Relaxed structures: Cu3TaS3Te

One point defect at a time was put into Cu3TaS3Te: S vacancy; Ta interstitial; O interstitial. The perfect cell has 32 atoms. Its lattice was held, and the atoms relaxed.

A neutral S vacancy in Cu3TaS3Te (R3m), 32-atom cell, relaxed in r2SCAN:
31
Lattice="0 0 9.369 0 -9.3223 -3.123 8.0733 4.6611 -3.123" pbc="T T T"
Ta 8.058 -4.652 -4.644
Cu 6.093 -3.518 -3.065
S 1.854 -8.235 -2.336
S 4.141 -4.523 -2.294
S 5.987 -1.325 -2.294
S 8.059 2.512 -2.336
Ta 4.105 -2.37 -1.594
Cu 4.038 -4.744 0.014
Cu 6.127 -1.125 0.014
Cu 1.975 -1.14 0.077
S 2.167 -5.943 0.817
S 6.231 1.094 0.817
Te 4.018 -2.32 1.054
Cu 1.997 -5.835 3.149
Cu 0.027 -2.383 3.09
Cu 2.077 1.168 3.09
Cu 6.051 1.188 3.149
S 1.913 -3.533 3.881
S 4.016 0.11 3.881
S 0.011 -6.786 3.993
S 6.182 -3.569 3.962
S 5.882 3.384 3.993
Te 0.073 -0.042 4.256
Ta 0.059 -4.604 4.727
Ta 4.017 2.251 4.727
Cu 2.132 -2.739 6.094
Cu 3.438 -0.477 6.094
Cu 0.01 -6.959 6.316
Cu 6.031 3.471 6.316
Te 0.173 -4.452 7.343
Te 3.942 2.076 7.343

A neutral S vacancy in Cu3TaS3Te (R3m), 32-atom cell, relaxed in PBEsol:
31
Lattice="0 0 9.2212 0 -9.2109 -3.0737 7.9768 4.6054 -3.0737" pbc="T T T"
Ta 7.972 -4.602 -4.581
Cu 6.004 -3.466 -3.027
S 1.861 -8.135 -2.331
S 4.064 -4.477 -2.275
S 5.909 -1.281 -2.275
S 7.976 2.456 -2.331
Ta 4.048 -2.337 -1.535
Cu 3.986 -4.689 0.02
Cu 1.953 -1.127 -0.019
Cu 6.054 -1.108 0.02
S 2.122 -5.861 0.791
S 6.137 1.093 0.791
Te 3.969 -2.292 1.098
Cu 0.03 -2.359 3.033
Cu 2.058 1.153 3.033
Cu 1.977 -5.746 3.104
Cu 5.965 1.161 3.104
S 1.914 -3.471 3.823
S 3.963 0.078 3.823
S 0.015 -6.724 3.909
S 6.095 -3.519 3.876
S 5.831 3.349 3.909
Te 0.07 -0.04 4.214
Ta 0.059 -4.549 4.658
Ta 3.969 2.223 4.658
Cu 2.071 -2.765 6.04
Cu 3.43 -0.411 6.04
Cu 0.016 -6.885 6.212
Cu 5.97 3.429 6.212
Te 0.171 -4.402 7.27
Te 3.898 2.052 7.27

A neutral Ta interstitial in Cu3TaS3Te (R3m), 32-atom cell, spin-polarized, relaxed in r2SCAN:
33
Lattice="0 0 9.369 0 -9.3223 -3.123 8.0733 4.6611 -3.123" pbc="T T T"
Cu 6.096 -3.494 -3.102
S 4.039 -4.192 -2.384
S 7.893 2.395 -2.352
S 6.416 -1.409 -2.164
Ta 4.12 -1.966 -1.665
Ta 8.059 4.606 -1.538
Cu 1.852 -7.879 -0.066
Cu 3.937 -4.505 -0.113
Cu 1.836 -1.226 -0.045
Cu 8.069 2.263 -0.002
Cu 6.176 -1.112 0.092
S 5.876 -5.605 0.644
S 2.122 -5.784 0.741
S 1.861 1.042 0.799
S 6.247 1.121 0.938
Te 4.001 -2.17 1.013
Ta 4.092 -6.794 1.514
Cu 6.089 -5.618 2.959
Cu 1.94 -5.755 3.056
Cu 6.19 1.437 3.229
S 1.889 -3.55 3.907
S 6.239 -3.532 3.93
S 0.052 -6.811 4.005
Te 0.066 -0.032 4.23
S 4.41 0.228 4.191
Te 4.129 -6.799 4.251
Ta 0.058 -4.635 4.785
Ta 5.902 0.715 6.118
Cu 2.046 -3.309 6.229
Cu 0.048 -7.016 6.309
Cu 3.455 0.18 6.371
S 1.898 -1.2 7.077
Te 0.099 -4.634 7.464

A neutral Ta interstitial in Cu3TaS3Te (R3m), 32-atom cell, spin-polarized, relaxed in PBEsol:
33
Lattice="0 0 9.2212 0 -9.2109 -3.0737 7.9768 4.6054 -3.0737" pbc="T T T"
Cu 6.015 -3.462 -3.045
S 3.986 -4.184 -2.355
S 7.782 2.344 -2.327
S 6.362 -1.396 -2.146
Ta 4.074 -1.955 -1.64
Ta 7.963 4.553 -1.509
Cu 1.841 -7.786 -0.062
Cu 3.889 -4.456 -0.103
Cu 1.81 -1.213 -0.046
Cu 7.964 2.239 0.003
Cu 6.09 -1.073 0.083
S 5.821 -5.537 0.639
S 2.07 -5.686 0.708
S 1.865 1.036 0.771
S 6.146 1.128 0.914
Te 3.948 -2.149 1.033
Ta 4.014 -6.721 1.483
Cu 5.996 -5.547 2.926
Cu 1.904 -5.682 3.004
Cu 6.13 1.427 3.189
S 1.881 -3.494 3.818
S 0.037 -6.749 3.917
S 6.143 -3.469 3.859
S 4.398 0.188 4.138
Te 4.061 -6.728 4.217
Te 0.073 -0.026 4.211
Ta 0.054 -4.579 4.709
Ta 5.884 0.718 6.04
Cu 2.035 -3.267 6.123
Cu 0.051 -6.942 6.204
Cu 3.408 0.202 6.234
S 1.869 -1.172 6.942
Te 0.117 -4.581 7.377

A neutral Ta interstitial in Cu3TaS3Te (R3m), 32-atom cell, spin-polarized, relaxed in HSE06:
33
Lattice="0 0 9.4617 0 -9.473 -3.1539 8.2038 4.7365 -3.1539" pbc="T T T"
Cu 6.194 -3.555 -3.147
S 4.108 -4.201 -2.407
S 8.048 2.475 -2.359
S 6.472 -1.433 -2.219
Ta 4.177 -1.983 -1.699
Ta 8.187 4.678 -1.554
Cu 1.875 -8.022 -0.055
Cu 4.015 -4.564 -0.118
Cu 1.882 -1.251 -0.035
Cu 6.293 -1.114 0.064
S 5.955 -5.717 0.646
S 2.205 -5.909 0.757
S 1.846 1.025 0.82
S 6.391 1.118 0.949
Te 4.096 -2.184 0.967
Ta 4.183 -6.89 1.527
Cu 6.239 -5.738 2.974
Cu 1.983 -5.849 3.099
Cu 0.011 -2.436 3.164
Cu 6.291 1.456 3.256
S 1.887 -3.636 3.99
S 6.373 -3.636 3.972
S 0.053 -6.867 4.06
Te 0.049 -0.036 4.237
S 4.492 0.283 4.245
Te 4.238 -6.907 4.255
Ta 0.052 -4.708 4.845
Ta 5.909 0.7 6.194
Cu 2.058 -3.378 6.325
Cu 0.034 -7.124 6.386
Cu 3.445 0.204 6.447
S 1.952 -1.247 7.161
Te 0.062 -4.706 7.525

A neutral O interstitial in Cu3TaS3Te (R3m), 32-atom cell, relaxed in r2SCAN:
33
Lattice="0 0 9.369 0 -9.3223 -3.123 8.0733 4.6611 -3.123" pbc="T T T"
Cu 6.059 -3.445 -3.133
S 4.08 -4.507 -2.361
S 5.876 -1.222 -2.352
Ta 4.039 -2.352 -1.546
Cu 4.082 -4.727 -0.037
Cu 2.056 -1.102 0.013
Cu 6.066 -1.09 -0.036
S 7.977 -2.155 0.801
S 0.128 -2.097 0.783
S 6.21 1.126 0.762
S 2.27 -5.888 0.853
S 1.968 1.136 0.86
Te 4.073 -2.334 1.1
Ta 8.056 0.013 1.577
Ta 0.088 0.051 1.625
Cu 1.893 -5.907 3.13
Cu 0.046 -2.352 3.113
Cu 6.021 1.237 3.086
Cu 2.14 1.235 3.208
S 5.993 3.46 3.706
S 1.88 -3.623 3.894
S 6.321 -3.502 3.906
S 4.109 0.248 3.976
Te 0.054 0.031 4.258
Ta 4.188 2.418 4.852
Cu 6.675 3.854 5.834
Cu 2.089 -3.524 6.21
Cu 0.074 -6.991 6.259
Cu 3.905 -0.068 6.253
O 5.032 2.905 6.525
S 2.122 -1.336 7.047
Te 0.015 -4.628 7.346
Te 3.542 2.045 7.645

A neutral O interstitial in Cu3TaS3Te (R3m), 32-atom cell, relaxed in PBEsol:
33
Lattice="0 0 9.2212 0 -9.2109 -3.0737 7.9768 4.6054 -3.0737" pbc="T T T"
Cu 5.98 -3.402 -3.087
S 4.03 -4.477 -2.341
S 5.822 -1.194 -2.334
Ta 3.988 -2.323 -1.523
Cu 4.03 -4.674 -0.039
Cu 2.032 -1.075 0.011
Cu 5.996 -1.076 -0.038
S 6.115 1.123 0.733
S 2.226 -5.807 0.829
S 7.88 -2.157 0.77
S 0.131 -2.092 0.752
S 1.968 1.136 0.838
Te 4.024 -2.306 1.117
Ta 7.959 0.01 1.551
Ta 0.087 0.05 1.603
Cu 5.944 1.222 3.035
Cu 1.876 -5.836 3.082
Cu 0.044 -2.331 3.06
Cu 2.12 1.224 3.17
S 5.946 3.433 3.616
S 1.877 -3.571 3.814
S 6.23 -3.446 3.826
S 4.061 0.225 3.902
Te 0.05 0.029 4.229
Ta 4.151 2.397 4.791
Cu 6.584 3.801 5.727
Cu 2.066 -3.48 6.11
Cu 0.085 -6.914 6.158
Cu 3.861 -0.063 6.156
O 4.98 2.875 6.466
S 2.072 -1.308 6.918
Te 0.015 -4.573 7.264
Te 3.474 2.006 7.588

A neutral O interstitial in Cu3TaS3Te (R3m), 32-atom cell, relaxed in HSE06:
33
Lattice="0 0 9.4617 0 -9.473 -3.1539 8.2038 4.7365 -3.1539" pbc="T T T"
Cu 6.168 -3.505 -3.159
S 4.15 -4.54 -2.372
S 5.933 -1.265 -2.366
Ta 4.107 -2.394 -1.565
Cu 4.153 -4.794 -0.034
Cu 2.102 -1.122 0.019
Cu 6.156 -1.105 -0.033
S 0.133 -2.081 0.802
S 8.102 -2.145 0.824
S 6.347 1.128 0.782
S 2.346 -5.996 0.877
S 1.976 1.141 0.864
Te 4.142 -2.376 1.074
Ta 8.184 0.017 1.589
Ta 0.103 0.06 1.633
Cu 0.048 -2.379 3.149
Cu 6.129 1.257 3.12
Cu 1.909 -5.994 3.166
Cu 2.179 1.258 3.236
S 6.052 3.494 3.767
S 1.871 -3.702 3.941
S 6.468 -3.581 3.956
S 4.185 0.293 4.031
Te 0.064 0.037 4.262
Ta 4.252 2.455 4.88
Cu 6.769 3.908 5.919
Cu 0.08 -7.092 6.327
Cu 2.121 -3.589 6.274
Cu 3.967 -0.086 6.32
O 5.06 2.921 6.563
S 2.194 -1.384 7.132
Te 0.013 -4.698 7.382
Te 3.593 2.074 7.681
